Relaxed structures from a DFT study of an adlayer of IrCp on Al/Ir-terminated IrAl(110)

They can include metastable forms and reference structures, such as a clean host or a free molecule. Learned potentials proposed many of the starting structures, and made any amorphous part.

A slab (Al32C5H5Ir33), relaxed in rev-vdW-DF2 with the first 32 atoms held:
75
Lattice="10.4141 0 0 -3.4714 9.8185 0 0 0 25" pbc="T T F"
Ir 0.868 1.227 6
Al 3.471 1.227 6
Ir 6.075 1.227 6
Al 8.678 1.227 6
Al 0 3.682 6
Ir 2.603 3.682 6
Al 5.207 3.682 6
Ir 7.81 3.682 6
Ir -0.868 6.136 6
Al 1.736 6.136 6
Ir 4.339 6.136 6
Al 6.943 6.136 6
Al -1.736 8.591 6
Ir 0.868 8.591 6
Al 3.471 8.591 6
Ir 6.075 8.591 6
Al 0 0 8.126
Ir 2.603 0 8.126
Al 5.207 0 8.126
Ir 7.81 0 8.126
Ir -0.868 2.455 8.126
Al 1.736 2.455 8.126
Ir 4.339 2.455 8.126
Al 6.943 2.455 8.126
Al -1.736 4.909 8.126
Ir 0.868 4.909 8.126
Al 3.471 4.909 8.126
Ir 6.075 4.909 8.126
Ir -2.603 7.364 8.126
Al 0 7.364 8.126
Ir 2.603 7.364 8.126
Al 5.207 7.364 8.126
Ir 0.869 1.234 10.199
Ir 6.073 1.221 10.2
Ir 2.598 3.678 10.2
Al 5.192 3.661 10.237
Ir 7.786 3.693 10.215
Ir 4.358 6.117 10.216
Ir -0.884 6.155 10.215
Al -1.722 8.611 10.237
Ir 0.873 8.595 10.199
Ir 6.098 8.581 10.216
Al 3.471 1.227 10.274
Al 8.678 1.228 10.273
Al -0.011 3.689 10.283
Al 1.736 6.136 10.273
Al 6.944 6.137 10.282
Al 3.482 8.584 10.283
Ir 7.819 0.005 12.284
Ir 4.355 2.477 12.266
Ir 9.538 2.453 12.284
Ir 0.868 4.918 12.284
Ir 6.079 4.915 12.332
Ir 2.603 7.354 12.284
Ir 7.808 7.359 12.331
Ir -0.885 9.794 12.266
Al 10.404 0.011 12.516
Al 6.954 2.446 12.515
Al 1.734 2.455 12.493
Al 3.459 4.915 12.515
Al 0.013 7.357 12.517
Al 1.736 9.817 12.493
Al -1.683 4.874 12.601
Al 5.154 7.404 12.598
Ir 6.923 6.132 14.392
H 6.016 8.285 16.146
H -1.507 4.997 16.2
C 7.971 5.552 16.226
H 4.628 5.949 16.195
C 5.711 6.043 16.217
C 7.848 6.984 16.233
C 6.453 7.29 16.194
H -1.748 7.7 16.207
H 6.419 3.907 16.268
C 6.652 4.969 16.259

A slab (Al32C5H5Ir33), relaxed in rev-vdW-DF2 with the first 32 atoms held:
75
Lattice="10.4141 0 0 -3.4714 9.8185 0 0 0 25" pbc="T T F"
Ir 0.868 1.227 6
Al 3.471 1.227 6
Ir 6.075 1.227 6
Al 8.678 1.227 6
Al 0 3.682 6
Ir 2.603 3.682 6
Al 5.207 3.682 6
Ir 7.81 3.682 6
Ir -0.868 6.136 6
Al 1.736 6.136 6
Ir 4.339 6.136 6
Al 6.943 6.136 6
Al -1.736 8.591 6
Ir 0.868 8.591 6
Al 3.471 8.591 6
Ir 6.075 8.591 6
Al 0 0 8.126
Ir 2.603 0 8.126
Al 5.207 0 8.126
Ir 7.81 0 8.126
Ir -0.868 2.455 8.126
Al 1.736 2.455 8.126
Ir 4.339 2.455 8.126
Al 6.943 2.455 8.126
Al -1.736 4.909 8.126
Ir 0.868 4.909 8.126
Al 3.471 4.909 8.126
Ir 6.075 4.909 8.126
Ir -2.603 7.364 8.126
Al 0 7.364 8.126
Ir 2.603 7.364 8.126
Al 5.207 7.364 8.126
Ir 0.843 1.239 10.216
Ir 6.069 1.223 10.2
Al 8.663 1.206 10.238
Ir 2.586 3.7 10.216
Ir 7.829 3.662 10.214
Ir -0.845 6.128 10.214
Ir 4.345 6.14 10.199
Al 1.749 6.156 10.237
Ir 0.87 8.597 10.199
Ir 6.074 8.584 10.2
Al 3.461 1.234 10.283
Al 0 3.684 10.282
Al 5.208 3.682 10.273
Al 6.953 6.129 10.283
Al -1.736 8.592 10.273
Al 3.471 8.591 10.274
Ir 7.826 0.022 12.267
Ir -0.865 2.462 12.332
Ir 4.342 2.464 12.284
Ir 0.862 4.906 12.331
Ir 6.077 4.9 12.284
Ir 2.586 7.339 12.266
Ir -2.595 7.367 12.284
Ir -0.876 9.814 12.284
Al 5.205 0 12.493
Al 6.932 2.462 12.516
Al 3.486 4.904 12.516
Al -0.01 7.373 12.517
Al 5.207 7.362 12.493
Al -3.461 9.808 12.514
Al 1.793 2.416 12.597
Al 8.629 4.946 12.601
Ir 0.024 3.651 14.392
H 2.381 3.585 16.117
H 0.723 1.433 16.161
C 0.411 2.473 16.199
C 1.295 3.623 16.178
C -0.882 4.389 16.247
C 0.495 4.806 16.238
H -1.743 5.054 16.238
H 0.858 5.83 16.219
H 8.579 2.34 16.282
C -0.935 2.949 16.267

A slab (Al32C5H5Ir33), relaxed in rev-vdW-DF2 with the first 32 atoms held:
75
Lattice="10.4141 0 0 -3.4714 9.8185 0 0 0 25" pbc="T T F"
Ir 0.868 1.227 6
Al 3.471 1.227 6
Ir 6.075 1.227 6
Al 8.678 1.227 6
Al 0 3.682 6
Ir 2.603 3.682 6
Al 5.207 3.682 6
Ir 7.81 3.682 6
Ir -0.868 6.136 6
Al 1.736 6.136 6
Ir 4.339 6.136 6
Al 6.943 6.136 6
Al -1.736 8.591 6
Ir 0.868 8.591 6
Al 3.471 8.591 6
Ir 6.075 8.591 6
Al 0 0 8.126
Ir 2.603 0 8.126
Al 5.207 0 8.126
Ir 7.81 0 8.126
Ir -0.868 2.455 8.126
Al 1.736 2.455 8.126
Ir 4.339 2.455 8.126
Al 6.943 2.455 8.126
Al -1.736 4.909 8.126
Ir 0.868 4.909 8.126
Al 3.471 4.909 8.126
Ir 6.075 4.909 8.126
Ir -2.603 7.364 8.126
Al 0 7.364 8.126
Ir 2.603 7.364 8.126
Al 5.207 7.364 8.126
Ir 0.869 1.234 10.2
Ir 6.073 1.221 10.199
Ir 2.598 3.679 10.199
Al 5.194 3.663 10.238
Ir 7.788 3.691 10.215
Ir 4.356 6.119 10.216
Ir -0.887 6.157 10.215
Al -1.72 8.613 10.236
Ir 0.874 8.595 10.2
Ir 6.1 8.579 10.215
Al 3.472 1.228 10.274
Al 8.678 1.226 10.273
Al -0.01 3.69 10.283
Al 1.735 6.136 10.273
Al 6.942 6.134 10.282
Al 3.482 8.584 10.283
Ir 7.819 0.002 12.284
Ir 4.357 2.479 12.267
Ir 9.537 2.45 12.284
Ir 0.866 4.918 12.284
Ir 6.078 4.913 12.331
Ir 2.601 7.354 12.284
Ir 7.807 7.358 12.331
Ir -0.883 9.797 12.266
Al 5.209 0 12.493
Al 10.403 0.009 12.514
Al 6.952 2.443 12.518
Al 1.735 2.456 12.493
Al 3.457 4.914 12.517
Al 0.011 7.356 12.515
Al -1.687 4.87 12.6
Al 5.151 7.398 12.6
Ir 6.951 6.173 14.392
H 4.669 6.677 16.141
H 5.691 4.164 16.183
H 8.395 4.381 16.185
C 6.26 5.089 16.223
C 7.688 5.208 16.218
C 5.724 6.416 16.193
C 6.823 7.359 16.237
H 6.733 8.443 16.235
C 8.039 6.611 16.259
H -1.367 7.019 16.274

A slab (Al32C5H5Ir33), relaxed in rev-vdW-DF2 with the first 32 atoms held:
75
Lattice="10.4141 0 0 -3.4714 9.8185 0 0 0 25" pbc="T T F"
Ir 0.868 1.227 6
Al 3.471 1.227 6
Ir 6.075 1.227 6
Al 8.678 1.227 6
Al 0 3.682 6
Ir 2.603 3.682 6
Al 5.207 3.682 6
Ir 7.81 3.682 6
Ir -0.868 6.136 6
Al 1.736 6.136 6
Ir 4.339 6.136 6
Al 6.943 6.136 6
Al -1.736 8.591 6
Ir 0.868 8.591 6
Al 3.471 8.591 6
Ir 6.075 8.591 6
Al 0 0 8.126
Ir 2.603 0 8.126
Al 5.207 0 8.126
Ir 7.81 0 8.126
Ir -0.868 2.455 8.126
Al 1.736 2.455 8.126
Ir 4.339 2.455 8.126
Al 6.943 2.455 8.126
Al -1.736 4.909 8.126
Ir 0.868 4.909 8.126
Al 3.471 4.909 8.126
Ir 6.075 4.909 8.126
Ir -2.603 7.364 8.126
Al 0 7.364 8.126
Ir 2.603 7.364 8.126
Al 5.207 7.364 8.126
Ir 0.846 1.237 10.215
Ir 6.069 1.224 10.199
Al 8.665 1.208 10.238
Ir 2.584 3.702 10.215
Ir 7.827 3.664 10.215
Ir -0.842 6.125 10.215
Ir 4.345 6.14 10.2
Al 1.751 6.158 10.237
Ir 0.869 8.598 10.2
Ir 6.073 8.585 10.199
Al 3.461 1.235 10.283
Al -0.001 3.68 10.282
Al 5.206 3.682 10.273
Al 6.953 6.129 10.283
Al -1.736 8.59 10.273
Al 3.472 8.592 10.274
Ir 7.828 0.024 12.267
Ir -0.865 2.459 12.331
Ir 4.338 2.464 12.284
Ir 0.863 4.904 12.331
Ir 6.073 4.899 12.284
Ir 2.588 7.342 12.266
Ir -2.595 7.365 12.284
Ir -0.877 9.814 12.284
Al 5.206 0.001 12.493
Al 6.928 2.46 12.518
Al 3.483 4.902 12.514
Al -0.011 7.373 12.514
Al 5.209 7.364 12.493
Al -3.461 9.807 12.517
Al 1.786 2.414 12.601
Al 8.624 4.943 12.599
Ir 0.025 3.705 14.392
H 9.216 1.673 16.183
H 1.504 1.918 16.16
C -0.638 2.604 16.223
C 0.79 2.738 16.205
C -1.187 3.925 16.207
H 8.169 4.175 16.167
C -0.097 4.879 16.246
C 1.127 4.144 16.252
H 2.13 4.561 16.26
H -0.199 5.962 16.251

A slab (Al32C5H5Ir33), relaxed in rev-vdW-DF2 with the first 32 atoms held:
75
Lattice="10.4141 0 0 -3.4714 9.8185 0 0 0 25" pbc="T T F"
Ir 0.868 1.227 6
Al 3.471 1.227 6
Ir 6.075 1.227 6
Al 8.678 1.227 6
Al 0 3.682 6
Ir 2.603 3.682 6
Al 5.207 3.682 6
Ir 7.81 3.682 6
Ir -0.868 6.136 6
Al 1.736 6.136 6
Ir 4.339 6.136 6
Al 6.943 6.136 6
Al -1.736 8.591 6
Ir 0.868 8.591 6
Al 3.471 8.591 6
Ir 6.075 8.591 6
Al 0 0 8.126
Ir 2.603 0 8.126
Al 5.207 0 8.126
Ir 7.81 0 8.126
Ir -0.868 2.455 8.126
Al 1.736 2.455 8.126
Ir 4.339 2.455 8.126
Al 6.943 2.455 8.126
Al -1.736 4.909 8.126
Ir 0.868 4.909 8.126
Al 3.471 4.909 8.126
Ir 6.075 4.909 8.126
Ir -2.603 7.364 8.126
Al 0 7.364 8.126
Ir 2.603 7.364 8.126
Al 5.207 7.364 8.126
Ir 0.894 1.209 10.209
Ir 6.079 1.233 10.197
Ir 2.602 3.683 10.197
Ir 7.811 3.682 10.2
Ir -0.872 6.131 10.197
Ir 4.313 6.155 10.206
Ir 0.87 8.59 10.204
Ir 6.073 8.592 10.197
Al 3.473 1.222 10.309
Al 8.695 1.235 10.255
Al -0.001 3.664 10.254
Al 5.209 3.7 10.252
Al 1.735 6.143 10.311
Al 6.926 6.129 10.252
Al -1.73 8.591 10.309
Al 3.465 8.59 10.31
Ir 7.885 0.049 12.269
Ir -0.848 2.443 12.278
Ir 4.356 2.55 12.268
Ir 0.846 4.823 12.27
Ir 6.054 4.925 12.276
Ir 7.727 7.316 12.269
Ir -0.821 9.787 12.341
Ir 2.559 7.396 12.352
Al 5.344 0.221 12.484
Al 1.758 2.404 12.497
Al 6.981 2.513 12.533
Al 8.637 4.856 12.535
Al 3.448 4.965 12.492
Al -0.162 7.161 12.487
Al 5.148 7.367 12.492
Al -3.415 9.814 12.497
Ir 0.911 8.57 14.141
H 4.674 1.033 16.014
H 1.896 6.51 16.033
H -0.782 6.941 16.009
C 1.408 7.48 16.025
C -0.013 7.709 16.022
C 2.061 8.758 16.028
H 3.133 8.932 16.045
C -0.237 9.122 16.012
H -1.207 9.612 15.987
C 1.037 9.777 16.016

A slab (Al32C10H10Ir34), relaxed in rev-vdW-DF2 with the first 32 atoms held:
86
Lattice="10.4141 0 0 -3.4714 9.8185 0 0 0 25" pbc="T T F"
Ir 0.868 1.227 6
Al 3.471 1.227 6
Ir 6.075 1.227 6
Al 8.678 1.227 6
Al 0 3.682 6
Ir 2.603 3.682 6
Al 5.207 3.682 6
Ir 7.81 3.682 6
Ir -0.868 6.136 6
Al 1.736 6.136 6
Ir 4.339 6.136 6
Al 6.943 6.136 6
Al -1.736 8.591 6
Ir 0.868 8.591 6
Al 3.471 8.591 6
Ir 6.075 8.591 6
Al 0 0 8.126
Ir 2.603 0 8.126
Al 5.207 0 8.126
Ir 7.81 0 8.126
Ir -0.868 2.455 8.126
Al 1.736 2.455 8.126
Ir 4.339 2.455 8.126
Al 6.943 2.455 8.126
Al -1.736 4.909 8.126
Ir 0.868 4.909 8.126
Al 3.471 4.909 8.126
Ir 6.075 4.909 8.126
Ir -2.603 7.364 8.126
Al 0 7.364 8.126
Ir 2.603 7.364 8.126
Al 5.207 7.364 8.126
Ir 0.853 1.24 10.213
Ir 6.096 1.215 10.219
Al -0.001 3.681 10.212
Ir 2.583 3.699 10.219
Ir 7.828 3.666 10.219
Ir -0.853 6.124 10.214
Ir 4.317 6.149 10.219
Ir 0.884 8.581 10.214
Al 3.472 8.592 10.212
Ir 6.058 8.601 10.214
Al 3.47 1.227 10.261
Al 8.682 1.224 10.267
Al 5.206 3.683 10.29
Al 1.732 6.139 10.266
Al 6.942 6.137 10.261
Al -1.736 8.591 10.288
Ir 2.614 0.017 12.288
Ir 7.826 0 12.316
Ir -0.862 2.44 12.313
Ir 4.319 2.432 12.286
Ir 0.861 4.922 12.313
Ir 6.089 4.936 12.287
Ir 7.798 7.349 12.287
Ir 2.589 7.365 12.312
Al 5.196 0.005 12.502
Al 1.74 2.448 12.504
Al 8.669 4.918 12.5
Al 5.215 7.362 12.505
Al 6.87 2.506 12.572
Al 3.535 4.864 12.58
Al -0.056 7.403 12.58
Al -3.42 9.782 12.576
Ir 8.54 1.324 14.381
Ir 1.822 6.069 14.38
H 6.529 2.771 15.902
H 3.814 4.693 15.989
C 7.409 2.15 16.058
H 9.08 3.664 16.099
C 2.93 5.316 16.105
H 3.796 7.4 16.125
H 6.532 0.074 16.154
C 7.408 0.716 16.193
C 8.764 2.627 16.166
H 1.262 3.798 16.189
C 1.575 4.838 16.212
C 2.924 6.755 16.182
C 8.77 0.299 16.313
C 9.609 1.481 16.297
H -0.362 5.983 16.336
C 0.724 5.985 16.282
C 1.559 7.17 16.264
H 1.195 8.195 16.298
H 0.28 1.483 16.366
H 5.657 9.094 16.401

A slab (Al32C10H10Ir34), relaxed in rev-vdW-DF2 with the first 32 atoms held:
86
Lattice="10.4141 0 0 -3.4714 9.8185 0 0 0 25" pbc="T T F"
Ir 0.868 1.227 6
Al 3.471 1.227 6
Ir 6.075 1.227 6
Al 8.678 1.227 6
Al 0 3.682 6
Ir 2.603 3.682 6
Al 5.207 3.682 6
Ir 7.81 3.682 6
Ir -0.868 6.136 6
Al 1.736 6.136 6
Ir 4.339 6.136 6
Al 6.943 6.136 6
Al -1.736 8.591 6
Ir 0.868 8.591 6
Al 3.471 8.591 6
Ir 6.075 8.591 6
Al 0 0 8.126
Ir 2.603 0 8.126
Al 5.207 0 8.126
Ir 7.81 0 8.126
Ir -0.868 2.455 8.126
Al 1.736 2.455 8.126
Ir 4.339 2.455 8.126
Al 6.943 2.455 8.126
Al -1.736 4.909 8.126
Ir 0.868 4.909 8.126
Al 3.471 4.909 8.126
Ir 6.075 4.909 8.126
Ir -2.603 7.364 8.126
Al 0 7.364 8.126
Ir 2.603 7.364 8.126
Al 5.207 7.364 8.126
Ir 0.864 1.211 10.2
Ir 6.054 1.257 10.212
Ir 2.583 3.682 10.208
Ir 7.812 3.679 10.2
Ir -0.83 6.113 10.223
Ir 4.333 6.143 10.214
Ir 0.896 8.578 10.205
Al 3.484 8.605 10.237
Ir 6.08 8.595 10.199
Al 3.47 1.234 10.279
Al 8.667 1.221 10.257
Al -0.008 3.667 10.266
Al 5.195 3.706 10.295
Al 1.746 6.116 10.317
Al 6.956 6.144 10.255
Al -1.729 8.562 10.252
Ir -0.857 9.736 12.243
Ir 9.516 2.422 12.261
Ir 4.335 2.49 12.303
Ir 6.142 4.954 12.272
Ir -2.577 7.339 12.28
Ir 2.652 7.354 12.315
Ir 4.319 9.802 12.263
Al 5.203 0.034 12.418
Al 1.69 2.357 12.416
Ir 0.89 4.862 12.375
Al 6.928 2.46 12.487
Al -1.69 4.904 12.516
Al 5.255 7.39 12.531
Al 6.928 9.772 12.483
Al -0.002 7.3 12.585
Al 3.654 5.049 12.754
Ir 2.483 3.65 14.364
Ir 1.638 6.265 14.539
H 2.717 0.638 14.714
H 1.63 9.23 15.01
H -0.755 7.942 15.218
C 2.635 1.547 15.313
H 4.786 2.211 15.51
C 1.454 8.285 15.518
C 0.2 7.601 15.617
H 0.427 1.694 15.676
C 3.734 2.386 15.718
C 1.428 2.088 15.837
C 2.447 7.52 16.206
H 3.499 7.775 16.297
C 0.409 6.403 16.387
C 1.759 3.277 16.541
C 3.192 3.452 16.495
H -0.362 5.688 16.661
C 1.796 6.37 16.757
H 3.777 4.23 16.975
H 1.047 3.892 17.078
H 2.273 5.633 17.39

A slab (Al32C10H10Ir34), relaxed in rev-vdW-DF2 with the first 32 atoms held:
86
Lattice="10.4141 0 0 -3.4714 9.8185 0 0 0 25" pbc="T T F"
Ir 0.868 1.227 6
Al 3.471 1.227 6
Ir 6.075 1.227 6
Al 8.678 1.227 6
Al 0 3.682 6
Ir 2.603 3.682 6
Al 5.207 3.682 6
Ir 7.81 3.682 6
Ir -0.868 6.136 6
Al 1.736 6.136 6
Ir 4.339 6.136 6
Al 6.943 6.136 6
Al -1.736 8.591 6
Ir 0.868 8.591 6
Al 3.471 8.591 6
Ir 6.075 8.591 6
Al 0 0 8.126
Ir 2.603 0 8.126
Al 5.207 0 8.126
Ir 7.81 0 8.126
Ir -0.868 2.455 8.126
Al 1.736 2.455 8.126
Ir 4.339 2.455 8.126
Al 6.943 2.455 8.126
Al -1.736 4.909 8.126
Ir 0.868 4.909 8.126
Al 3.471 4.909 8.126
Ir 6.075 4.909 8.126
Ir -2.603 7.364 8.126
Al 0 7.364 8.126
Ir 2.603 7.364 8.126
Al 5.207 7.364 8.126
Ir 0.848 1.239 10.216
Ir 6.092 1.213 10.215
Al 0 3.681 10.215
Ir 2.585 3.693 10.213
Ir 7.827 3.672 10.215
Ir -0.845 6.124 10.22
Ir 4.325 6.148 10.213
Ir 0.884 8.575 10.219
Al 3.469 8.589 10.214
Ir 6.053 8.608 10.217
Al 3.472 1.228 10.261
Al 8.676 1.229 10.267
Al 5.207 3.682 10.289
Al 1.74 6.133 10.268
Al 6.943 6.137 10.261
Al -1.738 8.593 10.291
Ir 2.617 0.028 12.288
Ir 7.81 0.01 12.318
Ir 4.327 2.44 12.287
Ir 9.534 2.45 12.31
Ir 0.883 4.911 12.321
Ir 6.087 4.929 12.289
Ir 2.607 7.346 12.313
Ir 7.79 7.345 12.285
Al 5.2 0.008 12.498
Al 1.744 2.455 12.504
Al 8.672 4.917 12.501
Al 5.212 7.36 12.506
Al 6.886 2.497 12.582
Al 3.524 4.873 12.577
Al -0.072 7.417 12.577
Al -3.41 9.778 12.588
Ir 8.704 1.182 14.386
Ir 1.588 6.22 14.385
H -0.306 7.804 15.922
H 2.289 8.572 16.027
H 0.339 0.021 16.099
H 0.161 2.722 16.074
C 0.546 7.143 16.071
C 1.923 7.555 16.135
C 9.832 0.596 16.169
C -0.673 2.031 16.165
C 8.353 2.37 16.199
H 7.931 3.372 16.159
C 0.48 5.713 16.241
C 8.505 0.044 16.281
H 6.502 1.081 16.318
C 7.587 1.141 16.276
H -0.429 5.117 16.253
C 1.823 5.233 16.337
H 3.802 6.325 16.299
C 2.716 6.373 16.268
H 4.786 8.806 16.325
H 2.135 4.197 16.442

A slab (Al32C10H10Ir34), relaxed in rev-vdW-DF2 with the first 32 atoms held:
86
Lattice="10.4141 0 0 -3.4714 9.8185 0 0 0 25" pbc="T T F"
Ir 0.868 1.227 6
Al 3.471 1.227 6
Ir 6.075 1.227 6
Al 8.678 1.227 6
Al 0 3.682 6
Ir 2.603 3.682 6
Al 5.207 3.682 6
Ir 7.81 3.682 6
Ir -0.868 6.136 6
Al 1.736 6.136 6
Ir 4.339 6.136 6
Al 6.943 6.136 6
Al -1.736 8.591 6
Ir 0.868 8.591 6
Al 3.471 8.591 6
Ir 6.075 8.591 6
Al 0 0 8.126
Ir 2.603 0 8.126
Al 5.207 0 8.126
Ir 7.81 0 8.126
Ir -0.868 2.455 8.126
Al 1.736 2.455 8.126
Ir 4.339 2.455 8.126
Al 6.943 2.455 8.126
Al -1.736 4.909 8.126
Ir 0.868 4.909 8.126
Al 3.471 4.909 8.126
Ir 6.075 4.909 8.126
Ir -2.603 7.364 8.126
Al 0 7.364 8.126
Ir 2.603 7.364 8.126
Al 5.207 7.364 8.126
Ir 0.865 1.212 10.2
Ir 6.054 1.257 10.212
Ir 2.584 3.682 10.209
Ir 7.813 3.679 10.2
Ir -0.83 6.113 10.223
Ir 4.333 6.143 10.213
Ir 0.896 8.577 10.205
Al 3.485 8.606 10.236
Ir 6.081 8.595 10.199
Al 3.47 1.233 10.28
Al 8.668 1.221 10.258
Al -0.007 3.667 10.266
Al 5.195 3.705 10.294
Al 1.745 6.116 10.317
Al 6.957 6.144 10.255
Al -1.729 8.562 10.252
Ir -0.857 9.736 12.244
Ir 9.519 2.423 12.261
Ir 4.337 2.488 12.303
Ir 6.142 4.953 12.272
Ir -2.576 7.34 12.28
Ir 2.654 7.355 12.313
Ir 4.319 9.8 12.262
Al 5.204 0.033 12.417
Al 1.693 2.358 12.422
Ir 0.889 4.861 12.376
Al 6.931 2.459 12.485
Al -1.69 4.905 12.515
Al 5.256 7.388 12.53
Al 6.927 9.773 12.484
Al -0.003 7.3 12.585
Al 3.652 5.046 12.746
Ir 2.488 3.657 14.368
Ir 1.639 6.27 14.534
H 2.586 0.637 14.727
H 1.39 9.238 14.971
C 2.583 1.554 15.321
H -0.845 7.75 15.322
H 4.773 2.107 15.395
C 1.335 8.289 15.499
C 3.744 2.336 15.659
C 0.153 7.5 15.678
H 0.41 1.812 15.813
C 1.437 2.156 15.912
C 2.43 7.62 16.129
H 3.461 7.964 16.148
C 0.508 6.34 16.449
C 3.304 3.431 16.462
C 1.872 3.325 16.593
C 1.916 6.425 16.73
H -0.185 5.57 16.776
H 3.952 4.181 16.905
H 1.231 3.97 17.18
H 2.499 5.736 17.328

A slab (Al32C15H15Ir35), relaxed in rev-vdW-DF2 with the first 32 atoms held:
97
Lattice="10.4141 0 0 -3.4714 9.8185 0 0 0 25" pbc="T T F"
Ir 0.868 1.227 6
Al 3.471 1.227 6
Ir 6.075 1.227 6
Al 8.678 1.227 6
Al 0 3.682 6
Ir 2.603 3.682 6
Al 5.207 3.682 6
Ir 7.81 3.682 6
Ir -0.868 6.136 6
Al 1.736 6.136 6
Ir 4.339 6.136 6
Al 6.943 6.136 6
Al -1.736 8.591 6
Ir 0.868 8.591 6
Al 3.471 8.591 6
Ir 6.075 8.591 6
Al 0 0 8.126
Ir 2.603 0 8.126
Al 5.207 0 8.126
Ir 7.81 0 8.126
Ir -0.868 2.455 8.126
Al 1.736 2.455 8.126
Ir 4.339 2.455 8.126
Al 6.943 2.455 8.126
Al -1.736 4.909 8.126
Ir 0.868 4.909 8.126
Al 3.471 4.909 8.126
Ir 6.075 4.909 8.126
Ir -2.603 7.364 8.126
Al 0 7.364 8.126
Ir 2.603 7.364 8.126
Al 5.207 7.364 8.126
Ir 6.087 1.218 10.211
Al 8.671 1.232 10.241
Ir 0.835 1.258 10.225
Ir 2.582 3.686 10.205
Ir 7.821 3.668 10.216
Ir -0.865 6.132 10.212
Al 1.725 6.123 10.215
Ir 4.335 6.141 10.234
Al -1.731 8.611 10.241
Ir 0.889 8.567 10.217
Ir 6.05 8.61 10.212
Al 3.464 1.215 10.256
Al -0.021 3.685 10.309
Al 5.215 3.677 10.266
Al 6.954 6.142 10.285
Al 3.462 8.586 10.265
Ir 4.304 2.441 12.25
Ir 2.585 0.006 12.272
Ir 0.856 4.949 12.313
Ir 6.067 4.929 12.287
Ir 2.592 7.352 12.338
Ir -2.59 7.469 12.261
Ir 4.281 9.787 12.305
Ir 9.468 2.448 12.364
Al 3.474 4.889 12.405
Al -0.01 0.053 12.493
Al 1.701 2.426 12.537
Al 6.86 2.401 12.549
Al 0 7.414 12.526
Al 5.284 7.353 12.543
Al 5.139 0.016 12.571
Al -1.678 5.111 12.559
Ir 7.951 3.736 14.377
Ir 3.582 8.372 14.392
Ir 0.223 3.437 14.52
H 5.244 5.015 14.697
H 3.061 2.445 14.831
C 6.044 4.582 15.291
H 2.54 5.07 15.331
C 2.216 2.84 15.398
H 5.37 2.459 15.522
H 7.427 6.33 15.63
H 8.432 0.763 15.74
C 1.958 4.22 15.682
C 6.098 3.229 15.769
C 7.179 5.287 15.813
H 6.137 8.15 15.806
H 1.067 0.98 15.932
C 1.156 2.064 15.984
C 5.087 8.351 16.007
C 4.476 9.643 16.002
C 3.075 9.451 16.245
H 5.787 0.41 16.261
C 4.073 7.36 16.299
H 4.247 6.294 16.416
C 0.777 4.301 16.49
C 2.826 8.043 16.45
C 7.223 3.108 16.623
C 7.901 4.37 16.629
C 0.285 2.96 16.685
H 1.863 7.593 16.678
H 0.348 5.22 16.878
H 7.508 2.225 17.188
H 8.77 4.623 17.223
H -0.575 2.662 17.274

A slab (Al32C15H15Ir35), relaxed in rev-vdW-DF2 with the first 32 atoms held:
97
Lattice="10.4141 0 0 -3.4714 9.8185 0 0 0 25" pbc="T T F"
Ir 0.868 1.227 6
Al 3.471 1.227 6
Ir 6.075 1.227 6
Al 8.678 1.227 6
Al 0 3.682 6
Ir 2.603 3.682 6
Al 5.207 3.682 6
Ir 7.81 3.682 6
Ir -0.868 6.136 6
Al 1.736 6.136 6
Ir 4.339 6.136 6
Al 6.943 6.136 6
Al -1.736 8.591 6
Ir 0.868 8.591 6
Al 3.471 8.591 6
Ir 6.075 8.591 6
Al 0 0 8.126
Ir 2.603 0 8.126
Al 5.207 0 8.126
Ir 7.81 0 8.126
Ir -0.868 2.455 8.126
Al 1.736 2.455 8.126
Ir 4.339 2.455 8.126
Al 6.943 2.455 8.126
Al -1.736 4.909 8.126
Ir 0.868 4.909 8.126
Al 3.471 4.909 8.126
Ir 6.075 4.909 8.126
Ir -2.603 7.364 8.126
Al 0 7.364 8.126
Ir 2.603 7.364 8.126
Al 5.207 7.364 8.126
Ir 0.842 1.23 10.214
Ir 6.047 1.253 10.209
Ir 2.588 3.686 10.21
Ir 7.813 3.678 10.203
Ir -0.823 6.116 10.218
Ir 4.356 6.134 10.215
Al -1.723 8.578 10.23
Ir 0.896 8.574 10.197
Al 3.486 8.595 10.207
Ir 6.086 8.596 10.196
Al 3.452 1.226 10.266
Al 8.668 1.23 10.285
Al -0.008 3.666 10.325
Al 5.206 3.709 10.317
Al 1.753 6.117 10.291
Al 6.959 6.139 10.29
Ir -0.877 9.74 12.243
Ir 4.303 9.726 12.241
Ir 9.456 2.433 12.342
Ir 4.271 2.461 12.29
Ir 6.166 4.92 12.33
Ir 2.665 7.339 12.283
Ir -2.536 7.423 12.269
Al 1.617 2.362 12.429
Ir 0.974 4.922 12.391
Al 1.69 9.799 12.387
Al 6.8 2.251 12.495
Al -1.546 5.086 12.48
Al 5.294 7.349 12.475
Al 6.902 9.815 12.473
Al 0.056 7.352 12.643
Al 3.68 5.03 12.676
Ir 7.782 3.714 14.141
Ir 2.568 3.631 14.338
Ir 1.893 6.289 14.581
H 2.537 0.592 14.709
H 1.997 9.27 14.955
H 4.821 1.961 15.17
C 2.62 1.504 15.303
C 3.836 2.234 15.537
H -1.947 6.225 15.544
C 1.896 8.343 15.515
H -0.176 4.176 15.593
H -0.327 8.038 15.606
C -1.236 4.096 15.816
C 8.24 5.188 15.779
C 0.672 7.682 15.853
H 4.04 7.811 15.922
H 0.522 1.843 15.974
C 1.561 2.155 15.986
C 6.933 4.658 16.026
H 6.009 5.231 16.02
C 2.984 7.575 16.035
C 8.444 2.898 16.123
H 8.845 1.896 16.244
C 7.063 3.252 16.264
C 3.515 3.348 16.369
H 6.265 2.565 16.526
C 2.097 3.308 16.619
C 0.995 6.518 16.631
C 2.424 6.454 16.733
H 4.225 4.064 16.771
H 0.276 5.851 17.098
H 1.539 3.99 17.251
H 2.995 5.721 17.292
